Relaxed structures: Ti2AlN on ZnS(110)

The contact is strained to fit the semiconductor's face, in one or more orientations, and the learned potential PET-MAD chose the terminations. DFT then relaxed each cell, with the semiconductor's middle held.

A periodic cell with two interfaces (Al20N30S64Ti60Zn58), relaxed in r2SCAN:
232
Lattice="0 5.388 0 -15.2396 0 0 3.4216 1.7525 46.6172" pbc="T T T"
Zn -13.335 2.694 0
Zn -9.525 2.694 0
Zn -5.715 2.694 0
Zn -1.905 2.694 0
S -11.43 4.041 0
S -7.62 4.041 0
S -3.81 4.041 0
S 0 4.041 0
S -13.335 1.347 1.905
S -9.525 1.347 1.905
S -5.715 1.347 1.905
S -1.905 1.347 1.905
Zn -11.43 5.388 1.905
Zn -7.62 5.388 1.905
Zn -3.81 5.388 1.905
Zn 0 5.388 1.905
Zn -13.335 2.694 3.81
Zn -9.525 2.694 3.81
Zn -5.715 2.694 3.81
Zn -1.905 2.694 3.81
S -11.43 4.041 3.81
S -7.62 4.041 3.81
S -3.81 4.041 3.81
S 0 4.041 3.81
S -9.546 1.349 5.724
S -5.715 1.335 5.7
S -1.884 1.349 5.725
Zn -11.454 5.378 5.724
Zn -7.638 5.405 5.685
Zn -3.792 5.405 5.685
Zn 0.024 5.378 5.724
S -13.335 1.369 5.768
Zn -9.554 2.706 7.63
Zn -5.715 2.701 7.581
Zn -1.875 2.706 7.631
S -7.627 4.019 7.555
S -3.803 4.019 7.555
S -11.454 4.051 7.65
S 0.024 4.051 7.65
Zn -13.335 2.656 7.751
Zn -7.603 5.394 9.4
Zn -3.827 5.394 9.4
S -9.494 1.318 9.519
S -5.715 1.332 9.474
S -1.935 1.318 9.52
Zn -11.435 5.42 9.553
Zn 0.006 5.42 9.553
S -13.335 1.381 9.747
S -11.259 3.975 11.35
S -7.548 4.033 11.264
S -3.881 4.033 11.264
Zn -9.374 2.612 11.428
Zn -5.714 2.62 11.389
Zn -2.054 2.612 11.429
S -0.17 3.975 11.351
Zn -13.334 2.843 11.764
Zn -7.323 4.614 13.446
Zn -4.103 4.614 13.447
Zn -10.608 4.673 13.448
Zn -0.82 4.677 13.448
S -8.824 1.931 13.732
S -5.715 1.932 13.697
S -2.607 1.932 13.732
S -11.82 1.818 13.872
S 0.389 1.817 13.872
S -13.335 4.506 13.936
Ti -7.247 1.018 15.399
Ti -4.184 1.018 15.399
Ti -13.335 0.936 15.51
Ti -10.28 0.991 15.489
Ti -1.151 0.99 15.489
Ti -8.802 3.642 15.5
Ti -2.628 3.642 15.5
Ti -5.715 3.654 15.467
Ti -11.855 3.594 15.579
Ti 0.424 3.594 15.579
N -5.716 5.461 16.549
N -10.273 2.742 16.649
N -1.158 2.742 16.649
N -7.241 2.771 16.581
N -4.19 2.771 16.581
N -8.758 5.446 16.59
N -2.673 5.446 16.59
N -13.335 2.73 16.703
N -11.802 5.422 16.666
N 0.371 5.422 16.666
Ti -8.733 1.843 17.737
Ti -2.698 1.843 17.736
Ti -5.716 1.851 17.698
Ti -7.227 4.564 17.699
Ti -4.204 4.564 17.699
Ti -11.797 1.832 17.777
Ti 0.366 1.832 17.776
Ti -10.269 4.544 17.752
Ti -1.161 4.544 17.751
Ti -13.335 4.552 17.801
Al -7.223 0.925 19.943
Al -4.206 0.925 19.943
Al -8.738 3.634 19.948
Al -5.714 3.638 19.936
Al -2.691 3.633 19.947
Al -13.335 0.932 19.977
Al -10.264 0.924 19.963
Al -1.166 0.925 19.963
Al -11.791 3.631 19.97
Al 0.359 3.632 19.97
Ti -11.807 1.847 22.164
Ti 0.374 1.847 22.164
Ti -8.755 1.851 22.157
Ti -5.712 1.855 22.157
Ti -2.674 1.853 22.157
Ti -13.337 4.539 22.158
Ti -10.279 4.541 22.16
Ti -7.233 4.547 22.156
Ti -4.194 4.548 22.156
Ti -1.152 4.542 22.16
N -13.339 2.741 23.292
N -10.281 2.741 23.293
N -7.232 2.746 23.291
N -4.192 2.746 23.292
N -1.151 2.741 23.294
N -11.809 5.434 23.292
N -8.756 5.44 23.291
N -5.711 5.442 23.291
N -2.672 5.44 23.292
N 0.374 5.434 23.293
Ti -13.34 0.94 24.419
Ti -10.282 0.942 24.422
Ti -7.231 0.946 24.424
Ti -4.19 0.947 24.428
Ti -1.15 0.943 24.428
Ti -11.812 3.634 24.417
Ti -8.755 3.637 24.419
Ti -5.71 3.64 24.427
Ti -2.672 3.638 24.425
Ti 0.374 3.635 24.423
Al -11.828 1.838 26.619
Al -8.751 1.848 26.62
Al 0.376 1.847 26.63
Al -5.705 1.869 26.638
Al -2.663 1.865 26.64
Al -10.285 4.539 26.613
Al -7.224 4.568 26.631
Al -4.185 4.568 26.639
Al -1.161 4.569 26.635
Al 1.895 4.561 26.62
Ti -11.81 3.626 28.811
Ti -8.745 3.647 28.818
Ti 0.36 3.646 28.83
Ti -10.284 6.3 28.798
Ti -7.222 6.333 28.843
Ti 1.896 6.315 28.843
Ti -5.693 3.666 28.856
Ti -2.682 3.663 28.872
Ti -4.196 6.33 28.873
Ti -1.151 6.318 28.865
N -10.312 2.722 29.911
N -7.224 2.755 29.949
N 1.88 2.751 29.942
N -11.805 5.416 29.922
N -8.756 5.425 29.936
N -4.181 2.745 30.009
N -1.12 2.757 29.985
N -2.673 5.44 29.996
N 0.374 5.422 29.955
N -5.71 5.45 30.009
Ti -2.643 1.848 31.048
Ti -8.814 1.862 30.996
Ti -11.788 1.834 31.055
Ti 0.398 1.839 31.079
Ti -5.737 1.866 31.084
Ti -10.306 4.52 31.117
Ti -7.236 4.505 31.121
Ti 1.907 4.5 31.09
Ti -4.175 4.526 31.192
Ti -1.117 4.507 31.153
S -10.255 6.32 32.636
S -11.864 3.582 32.678
S -8.74 3.596 32.728
S 0.425 3.593 32.739
S -5.724 3.589 32.869
S -2.622 3.556 32.85
Zn -7.57 6.473 33.147
Zn -4.131 6.54 33.153
Zn -2.205 4.497 35.136
S -0.445 5.92 35.054
Zn -6.029 4.396 35.176
S -11.919 5.844 35.216
S -7.931 5.747 35.284
S -4.181 5.789 35.282
Zn -10.011 4.676 35.36
Zn 1.4 4.681 35.431
Zn -0.432 1.7 37.009
S -2.291 3.124 37.041
Zn -11.865 1.748 37.073
Zn -7.995 1.79 37.122
Zn -4.163 1.787 37.144
S -9.919 3.089 37.06
S -6.081 3.091 37.085
S 1.461 3.083 37.098
Zn -9.939 4.442 38.978
Zn -2.274 4.445 38.966
Zn 1.5 4.443 38.987
Zn -6.104 4.469 38.988
S -11.83 5.797 39.015
S -8.02 5.794 39.002
S -4.191 5.794 39.014
S -0.396 5.805 38.989
Zn -11.826 1.754 40.899
Zn -8.014 1.757 40.9
Zn -4.194 1.762 40.905
Zn -0.392 1.752 40.888
S -9.917 3.103 40.9
S -6.106 3.105 40.895
S -2.294 3.108 40.894
S 1.511 3.102 40.908
Zn -9.913 4.446 42.807
Zn -6.103 4.446 42.807
Zn -2.293 4.446 42.807
Zn 1.517 4.446 42.807
S -11.818 5.793 42.807
S -8.008 5.793 42.807
S -4.198 5.793 42.807
S -0.388 5.793 42.807
Zn -11.818 1.752 44.712
Zn -8.008 1.752 44.712
Zn -4.198 1.752 44.712
Zn -0.388 1.752 44.712
S -9.913 3.099 44.712
S -6.103 3.099 44.712
S -2.293 3.099 44.712
S 1.517 3.099 44.712

A periodic cell with two interfaces (Al22N33S61Ti66Zn53), relaxed in r2SCAN:
235
Lattice="7.6198 0 0 0 10.776 0 -3.0897 3.2442 45.9704" pbc="T T T"
Zn 1.905 2.694 0
Zn 5.715 2.694 0
S 0 4.041 0
S 3.81 4.041 0
Zn 1.905 8.082 0
Zn 5.715 8.082 0
S 0 9.429 0
S 3.81 9.429 0
S 1.905 1.347 1.905
S 5.715 1.347 1.905
Zn 0 5.388 1.905
Zn 3.81 5.388 1.905
S 1.905 6.735 1.905
S 5.715 6.735 1.905
Zn 0 10.776 1.905
Zn 3.81 10.776 1.905
Zn 1.905 2.694 3.81
Zn 5.715 2.694 3.81
S 0 4.041 3.81
S 3.81 4.041 3.81
Zn 1.905 8.082 3.81
Zn 5.715 8.082 3.81
S 0 9.429 3.81
S 3.81 9.429 3.81
S 1.896 1.353 5.688
Zn -0.02 5.367 5.735
Zn 3.824 5.37 5.732
S 1.897 6.697 5.678
S 5.717 6.737 5.732
Zn 3.817 10.796 5.687
S 5.71 1.381 5.779
Zn -0.019 10.775 5.751
Zn 1.875 2.776 7.516
S 3.789 9.378 7.55
Zn 1.824 8.056 7.556
Zn 5.752 8.122 7.614
S 3.828 4.049 7.713
S -0.037 4.066 7.727
S -0.006 9.486 7.713
Zn 5.73 2.668 7.755
Zn 3.827 10.922 9.193
S 1.874 1.312 9.307
Zn 3.725 5.708 9.353
Zn 0.005 5.613 9.493
S 1.848 6.887 9.486
S 5.69 6.862 9.569
S 5.746 1.234 9.693
Zn 0.069 10.598 9.866
Zn 2.295 2.498 11.174
Zn 6.461 7.741 11.666
S 0.435 9.439 11.917
Zn 5.502 1.613 11.991
S 3.851 3.829 12.184
S -0.242 5.703 12.218
S 0.323 2.663 12.332
S 2.84 6.829 12.416
S 4.84 9.275 12.351
S 2.887 11.348 12.372
Ti 2.345 2.295 14.012
Ti 1.008 7.123 13.977
Ti 0.258 4.251 14.14
Ti 5.9 6.171 14.136
Ti 3.771 8.112 14.124
Ti 6.552 9.146 14.071
Ti 1.674 10.121 14.07
Ti 4.474 11.064 14.105
Ti -0.414 1.312 14.153
Ti 5.12 3.243 14.172
Ti 3.083 5.21 14.155
N 0.562 8.781 15.237
N 4.005 1.966 15.265
N -0.845 2.92 15.313
N 1.913 3.92 15.281
N 4.704 4.894 15.313
N -0.16 5.882 15.331
N 2.599 6.831 15.341
N 5.415 7.821 15.291
N 3.296 9.772 15.269
N 6.097 10.744 15.288
N 1.244 11.732 15.264
Ti 0.801 2.598 16.444
Ti -0.578 7.527 16.442
Ti 2.161 8.489 16.445
Ti 4.941 9.458 16.442
Ti 2.87 11.435 16.418
Ti 5.625 1.608 16.477
Ti 3.537 3.576 16.466
Ti 6.324 4.55 16.494
Ti 1.467 5.544 16.484
Ti 4.256 6.509 16.482
Ti 0.106 10.433 16.451
Al 2.461 2.289 18.712
Al 5.221 3.265 18.727
Al 0.384 4.239 18.727
Al 3.151 5.237 18.724
Al 5.939 6.222 18.724
Al 1.075 7.209 18.715
Al 3.844 8.175 18.717
Al -1.003 9.157 18.715
Al 1.764 10.136 18.706
Al 4.528 11.107 18.714
Al -0.311 12.084 18.717
Ti 5.628 1.623 20.965
Ti 0.78 2.602 20.969
Ti 3.55 3.585 20.967
Ti -1.3 4.561 20.971
Ti 1.471 5.543 20.966
Ti 4.245 6.526 20.97
Ti -0.604 7.504 20.972
Ti 2.168 8.484 20.966
Ti 4.939 9.464 20.971
Ti 0.088 10.44 20.968
Ti 2.86 11.421 20.97
N 4.003 1.952 22.149
N -0.849 2.93 22.15
N 1.924 3.912 22.151
N 4.695 4.89 22.153
N -0.154 5.869 22.15
N 2.618 6.849 22.151
N 5.389 7.829 22.154
N 0.543 8.811 22.152
N 3.313 9.788 22.151
N 6.083 10.77 22.154
N 1.233 11.749 22.152
Ti 2.378 2.28 23.338
Ti 5.143 3.253 23.335
Ti 0.298 4.236 23.332
Ti 3.07 5.215 23.331
Ti 5.84 6.195 23.339
Ti 0.991 7.174 23.33
Ti 3.764 8.158 23.337
Ti -1.084 9.136 23.336
Ti 1.687 10.119 23.331
Ti 4.456 11.098 23.335
Ti -0.393 12.079 23.332
Al 0.712 2.587 25.59
Al 3.467 3.564 25.599
Al -1.372 4.533 25.582
Al 1.388 5.509 25.582
Al 4.146 6.487 25.586
Al -0.693 7.478 25.57
Al 2.084 8.477 25.574
Al 4.849 9.451 25.579
Al 0.019 10.444 25.572
Al 2.786 11.419 25.587
Al 5.549 12.387 25.596
Ti -1.791 6.173 27.807
Ti 1.002 7.156 27.809
Ti 3.759 8.159 27.813
Ti -1.076 9.164 27.785
Ti 1.691 10.134 27.839
Ti -0.374 12.087 27.837
Ti 2.373 2.277 27.882
Ti 5.134 3.262 27.857
Ti 0.293 4.232 27.859
Ti 3.054 5.209 27.884
Ti 4.446 11.088 27.853
N 5.39 7.85 28.908
N 0.562 8.832 28.947
N -0.857 2.927 29.029
N 4.681 4.913 29.038
N -0.174 5.858 29.005
N 2.621 6.844 29.017
N 3.335 9.771 29.017
N -1.528 10.755 28.984
N 4.013 12.724 29.036
N 1.911 3.92 29.071
N 1.231 11.744 29.068
Ti -0.602 7.528 30.01
Ti 2.153 8.487 30.127
Ti -1.969 12.36 30.149
Ti 0.809 2.681 30.247
Ti 3.551 3.596 30.248
Ti -1.298 4.515 30.201
Ti 4.261 6.57 30.21
Ti 0.101 10.433 30.227
Ti 2.834 11.396 30.217
Ti 1.457 5.569 30.271
Ti 5.004 9.439 30.263
S -1.979 7.696 31.866
S 2.486 12.978 31.901
S 0.104 4.358 32.001
S 3.204 5.402 32.014
S 1.964 9.882 32.003
S -1.516 10.944 32.031
Zn 0.765 7.571 32.259
Zn 4.968 2.954 32.412
Zn 2.746 5.929 34.528
S 0.766 7.193 34.518
Zn -1.181 11.373 34.461
S 0.633 12.73 34.518
S 4.581 12.789 34.541
S 4.498 7.337 34.653
Zn 2.572 11.65 34.679
Zn -1.239 6.209 34.962
Zn 0.707 3.164 36.427
S 2.6 4.55 36.409
Zn 0.75 8.697 36.362
S -1.196 9.97 36.352
S 2.645 10.034 36.378
Zn 4.531 3.279 36.488
S -1.166 4.567 36.526
Zn 4.508 8.631 36.5
Zn 2.618 5.936 38.3
S 0.731 7.322 38.296
Zn -1.171 11.302 38.287
Zn 2.618 11.323 38.335
Zn -1.175 5.971 38.394
S 4.522 7.287 38.405
S 0.718 12.658 38.379
S 4.537 12.654 38.351
Zn 4.527 3.243 40.242
S 2.624 4.6 40.238
Zn 0.721 8.631 40.234
S -1.181 9.985 40.239
Zn 0.726 3.246 40.253
S -1.181 4.59 40.27
Zn 4.531 8.65 40.272
S 2.623 9.983 40.254
Zn -1.185 5.938 42.16
Zn 2.625 5.938 42.16
S 0.72 7.285 42.16
S 4.53 7.285 42.16
Zn -1.185 11.326 42.16
Zn 2.625 11.326 42.16
S 0.72 12.673 42.16
S 4.53 12.673 42.16
Zn 0.72 3.244 44.065
Zn 4.53 3.244 44.065
S -1.185 4.591 44.065
S 2.625 4.591 44.065
Zn 0.72 8.632 44.065
Zn 4.53 8.632 44.065
S -1.185 9.979 44.065
S 2.625 9.979 44.065

A periodic cell with two interfaces (Al16N24S44Ti48Zn39), relaxed in r2SCAN:
171
Lattice="0 5.388 0 -11.4297 0 0 2.7082 2.0639 44.9984" pbc="T T T"
Zn -9.525 2.694 0
Zn -5.715 2.694 0
Zn -1.905 2.694 0
S -7.62 4.041 0
S -3.81 4.041 0
S 0 4.041 0
S -9.525 1.347 1.905
S -5.715 1.347 1.905
S -1.905 1.347 1.905
Zn -7.62 5.388 1.905
Zn -3.81 5.388 1.905
Zn 0 5.388 1.905
Zn -9.525 2.694 3.81
Zn -5.715 2.694 3.81
Zn -1.905 2.694 3.81
S -7.62 4.041 3.81
S -3.81 4.041 3.81
S 0 4.041 3.81
S -9.51 1.333 5.697
S -5.713 1.344 5.696
S -1.916 1.333 5.697
Zn -7.593 5.362 5.749
Zn -3.834 5.362 5.749
Zn 0.002 5.409 5.702
Zn -9.526 2.742 7.534
Zn -1.897 2.743 7.534
S 0.004 4.066 7.625
Zn -5.712 2.607 7.677
S -7.614 4.011 7.672
S -3.809 4.011 7.671
S -9.565 1.41 9.427
S -1.853 1.41 9.426
S -5.71 1.216 9.47
Zn 0.006 5.431 9.493
Zn -7.651 5.468 9.513
Zn -3.767 5.469 9.511
Zn -9.75 2.176 11.576
Zn -1.665 2.173 11.575
S 0.007 4.881 11.89
S -8.366 4.87 11.984
S -3.049 4.87 11.985
S -7.144 2.213 12.098
S -4.271 2.213 12.098
Ti -10.004 3.966 13.64
Ti -1.412 3.966 13.64
Ti -8.509 1.211 13.734
Ti -2.906 1.211 13.734
Ti 0.007 1.214 13.655
Ti -5.708 1.261 13.763
Ti -7.136 3.922 13.754
Ti -4.279 3.923 13.754
N 0.007 3.017 14.804
N -10.005 5.707 14.844
N -1.409 5.707 14.843
N -8.558 3.035 14.876
N -5.707 2.988 14.937
N -2.857 3.036 14.876
N -7.143 5.724 14.932
N -4.272 5.725 14.931
Ti -10.007 2.112 16
Ti -1.407 2.112 16
Ti -8.593 4.809 16.039
Ti -2.822 4.81 16.039
Ti 0.007 4.791 16.011
Ti -7.156 2.118 16.082
Ti -4.259 2.119 16.083
Ti -5.707 4.82 16.058
Al -8.582 1.14 18.278
Al -5.706 1.138 18.286
Al -2.832 1.141 18.279
Al 0.008 1.132 18.259
Al -9.998 3.82 18.266
Al -7.144 3.848 18.282
Al -4.27 3.849 18.283
Al -1.415 3.822 18.265
Ti -9.992 2.112 20.518
Ti -7.138 2.111 20.51
Ti -4.277 2.112 20.512
Ti -1.42 2.112 20.517
Ti -8.563 4.806 20.513
Ti -5.707 4.808 20.515
Ti -2.85 4.807 20.511
Ti 0.008 4.807 20.508
N -8.563 3.012 21.678
N -5.708 3.011 21.677
N -2.85 3.013 21.676
N 0.01 3.014 21.674
N -9.992 5.705 21.675
N -7.137 5.706 21.678
N -4.278 5.707 21.677
N -1.419 5.708 21.675
Ti -8.565 1.217 22.841
Ti -5.709 1.219 22.838
Ti -2.849 1.217 22.84
Ti 0.011 1.22 22.838
Ti -9.991 3.912 22.84
Ti -7.135 3.912 22.844
Ti -4.281 3.912 22.842
Ti -1.42 3.913 22.835
Al -7.138 2.186 25.091
Al -4.295 2.194 25.074
Al -1.418 2.185 25.061
Al 1.451 2.199 25.081
Al -8.565 4.889 25.091
Al -5.715 4.896 25.09
Al -2.86 4.872 25.068
Al 0.024 4.877 25.068
Ti -4.287 3.913 27.32
Ti -1.413 3.926 27.284
Ti 1.446 3.923 27.336
Ti -5.702 6.606 27.345
Ti -2.873 6.593 27.271
Ti 0.031 6.591 27.296
Ti -7.141 3.927 27.356
Ti -8.568 6.587 27.355
N -2.875 3.007 28.412
N -1.441 5.686 28.4
N -8.563 3.005 28.518
N -5.681 3.014 28.504
N -0.005 3.011 28.462
N -7.12 5.672 28.524
N -4.271 5.712 28.467
N 1.429 5.692 28.528
Ti -1.458 2.06 29.473
Ti -7.123 2.103 29.578
Ti 1.399 2.108 29.643
Ti -0.014 4.8 29.628
Ti -8.551 4.769 29.737
Ti -5.688 4.783 29.697
Ti -2.86 4.814 29.665
Ti -4.206 2.062 29.781
S -2.412 3.109 31.385
S -6.894 3.583 31.399
S 1.23 3.813 31.445
S -4.315 5.756 31.515
Zn -0.404 6.602 31.649
Zn -8.431 6.743 31.764
Zn -2.855 4.664 33.129
S -0.994 5.951 33.711
Zn 1.058 4.753 33.762
S -8.516 6.02 33.826
S -3.043 3.462 35.255
S -6.804 3.525 35.382
Zn -8.597 2.111 35.549
Zn -1.126 2.105 35.472
S 0.825 3.344 35.545
Zn -4.987 2.383 35.859
Zn -6.858 4.73 37.32
Zn -2.975 4.76 37.277
Zn 0.813 4.78 37.384
S -8.718 6.112 37.441
S -4.896 6.086 37.371
S -1.112 6.125 37.367
S -3.011 3.432 39.23
Zn -8.714 2.086 39.303
Zn -4.908 2.062 39.292
Zn -1.113 2.071 39.286
S -6.801 3.421 39.284
S 0.792 3.418 39.291
Zn -6.816 4.758 41.188
Zn -3.007 4.758 41.188
Zn 0.803 4.758 41.188
S -8.721 6.105 41.188
S -4.912 6.105 41.188
S -1.102 6.105 41.188
Zn -8.721 2.064 43.093
Zn -4.912 2.064 43.093
Zn -1.102 2.064 43.093
S -6.816 3.411 43.093
S -3.007 3.411 43.093
S 0.803 3.411 43.093
